Relaxed structures from a DFT study of the gas-phase ligand exchange MoF6 + SiH3N(CH3)2 → Mo(N(CH3)2)F5 + SiH3F

They can include metastable forms and fragments. Learned potentials proposed many of the starting structures.

The reactants' complex (2 C, 6 F, 9 H, 1 Mo, 1 N and 1 Si atoms, singlet), relaxed in ωB97X-D3(BJ):
20
pbc="F F F"
Mo -1.79 -0.329 0.592
F -3.252 -1.407 0.335
F -0.995 -1.974 0.13
F -2.05 -0.064 -1.215
F -1.646 1.516 0.528
F -2.935 0.197 1.936
F -0.708 -0.594 2.061
C 1.095 1.049 0.835
H 0.514 1.968 0.988
H 1.212 0.531 1.793
H 2.09 1.316 0.447
N 0.399 0.17 -0.146
C 0.398 0.864 -1.46
H 1.427 1.161 -1.718
H 0.006 0.203 -2.24
H -0.232 1.761 -1.402
Si 1.376 -1.349 -0.318
H 1.436 -2.077 0.96
H 2.733 -0.816 -0.622
H 0.922 -2.129 -1.483
